Relaxed surfaces of MnS (F-43m)

Miller indices refer to the conventional cell with roughly a = 5.6 Å. A slab's termination, or an adsorbate's site, needn't be the most stable one. Unless it was free, the lattice is the bulk crystal's, which may come from another functional.

A (110) slab (12 Mn and 12 S atoms), relaxed in r2SCAN:
24
Lattice="6.8045 0 0 2.3168 6.398 0 0 0 24.0487" pbc="T T F"
S 6.847 2.41 7.018
S 4.603 5.609 7.018
Mn 0.274 0.162 7.598
Mn 4.835 3.361 7.598
Mn 7.878 3.162 9.017
Mn 5.634 6.361 9.017
S 3.338 2.358 9.129
S 7.899 5.556 9.129
S 6.761 2.352 11.015
S 4.517 5.551 11.015
Mn 4.494 3.149 11.085
Mn 9.055 6.348 11.085
S 3.358 2.352 13.034
Mn 7.897 3.149 12.963
S 7.919 5.551 13.034
Mn 5.653 6.348 12.963
S 6.74 2.358 14.92
S 4.497 5.556 14.92
Mn 4.475 3.162 15.031
Mn 9.036 6.361 15.031
Mn 3.677 0.162 16.45
Mn 1.433 3.361 16.45
S 3.445 2.41 17.031
S 8.006 5.609 17.031

A (331) slab (36 Mn and 36 S atoms), relaxed in r2SCAN with the first 24 atoms held:
72
Lattice="7.815 0 0 0 17.163 0 0 0 24.7434" pbc="T T F"
Mn 1.954 7.692 10.945
Mn 5.861 7.692 10.945
Mn 0 16.273 10.945
Mn 3.907 16.273 10.945
S 1.954 0.467 11.262
S 5.861 0.467 11.262
S 0 9.048 11.262
S 3.907 9.048 11.262
Mn 0 4.535 12.213
Mn 3.907 4.535 12.213
Mn 1.954 13.116 12.213
Mn 5.861 13.116 12.213
S 1.954 5.891 12.53
S 5.861 5.891 12.53
S 0 14.472 12.53
S 3.907 14.472 12.53
Mn 1.954 1.378 13.481
Mn 5.861 1.378 13.481
Mn 0 9.959 13.481
Mn 3.907 9.959 13.481
S 0 2.734 13.799
S 3.907 2.734 13.799
S 1.954 11.315 13.799
S 5.861 11.315 13.799
S 1.973 1.56 7.331
S 5.881 1.56 7.331
S 3.888 10.141 7.331
S 7.795 10.141 7.331
Mn 0.04 0.414 7.738
Mn 3.948 0.414 7.738
Mn 1.914 8.996 7.738
Mn 5.821 8.996 7.738
S 1.996 6.805 8.639
S 5.904 6.805 8.639
S 3.865 15.387 8.639
S 7.772 15.387 8.639
Mn 0.054 5.705 9.316
Mn 3.962 5.705 9.316
Mn 1.9 14.286 9.316
Mn 5.807 14.286 9.316
Mn 1.919 2.211 9.626
Mn 5.827 2.211 9.626
Mn 0.035 10.792 9.626
Mn 3.942 10.792 9.626
S 3.877 3.523 10.018
S 7.785 3.523 10.018
S 1.984 12.104 10.018
S 5.892 12.104 10.018
Mn 1.966 6.729 14.878
Mn 5.873 6.729 14.878
Mn 3.895 15.31 14.878
Mn 7.803 15.31 14.878
S 0.01 8.116 14.969
S 3.917 8.116 14.969
S 1.944 16.698 14.969
S 5.852 16.698 14.969
Mn 3.849 3.69 16.157
Mn 7.756 3.69 16.157
Mn 2.012 12.272 16.157
Mn 5.92 12.272 16.157
S 1.919 4.978 16.357
S 5.826 4.978 16.357
S 0.035 13.56 16.357
S 3.942 13.56 16.357
Mn 1.936 0.945 16.901
Mn 5.844 0.945 16.901
Mn 0.018 9.526 16.901
Mn 3.925 9.526 16.901
S 3.873 1.855 17.684
S 7.78 1.855 17.684
S 1.988 10.436 17.684
S 5.896 10.436 17.684

A (111) slab (16 Mn and 16 S atoms), relaxed in r2SCAN with the first 16 atoms held:
32
Lattice="6.8045 0 0 0 7.815 0 0 0 24.6767" pbc="T T F"
Mn 0.073 0 10.339
Mn 3.475 1.954 10.339
Mn 0.073 3.907 10.339
Mn 3.475 5.861 10.339
S 4.615 0 11.139
S 1.213 1.954 11.139
S 4.615 3.907 11.139
S 1.213 5.861 11.139
Mn 4.634 0 13.538
Mn 1.231 1.954 13.538
Mn 4.634 3.907 13.538
Mn 1.231 5.861 13.538
S 2.372 0 14.338
S 5.774 1.954 14.338
S 2.372 3.907 14.338
S 5.774 5.861 14.338
S 0.062 0.036 7.884
S 3.464 1.918 7.884
S 0.062 3.943 7.884
S 3.464 5.825 7.884
Mn 5.726 1.99 8.422
Mn 2.324 3.872 8.422
Mn 5.726 5.897 8.422
Mn 2.324 7.779 8.422
Mn 5.792 1.997 16.832
Mn 2.39 3.865 16.832
Mn 5.792 5.904 16.832
Mn 2.39 7.772 16.832
S 0.118 0.038 17.452
S 3.52 1.916 17.452
S 0.118 3.945 17.452
S 3.52 5.823 17.452

A (211) slab (20 Mn and 20 S atoms), relaxed in r2SCAN with the first 12 atoms held:
40
Lattice="7.815 0 0 3.9075 9.5972 0 0 0 25.6206" pbc="T T F"
S 3.907 0.886 11.676
S 7.815 0.886 11.676
Mn 3.907 3.285 11.676
Mn 7.815 3.285 11.676
S 1.954 4.094 12.81
S 5.861 4.094 12.81
Mn 5.861 6.493 12.81
Mn 9.769 6.493 12.81
Mn 3.907 0.103 13.944
Mn 7.815 0.103 13.944
S 3.907 7.301 13.944
S 7.815 7.301 13.944
S 7.788 7.029 7.043
Mn 7.834 9.182 7.656
S 1.901 0.71 8.199
S 5.953 0.687 8.212
Mn 1.914 2.887 8.77
Mn 5.854 2.881 8.8
Mn 7.815 6.481 9.21
S 3.885 4.083 9.354
S 7.799 4.06 9.408
Mn 3.908 6.417 9.79
Mn 1.944 0.093 10.469
Mn 5.868 0.082 10.462
S 9.702 7.277 10.547
S 5.922 7.284 10.55
Mn 1.765 3.431 15.072
Mn 5.964 3.375 15.073
S 1.995 0.896 15.22
S 5.839 0.899 15.204
S 3.887 4.093 16.007
Mn 3.864 6.474 16.241
Mn 7.729 6.346 16.272
S 7.753 3.978 16.364
Mn 3.885 1.889 16.567
Mn 6.357 9.15 17.199
Mn 9.534 9.118 17.251
S 9.748 6.894 17.45
S 5.801 6.992 17.471
S 3.99 0.66 18.503
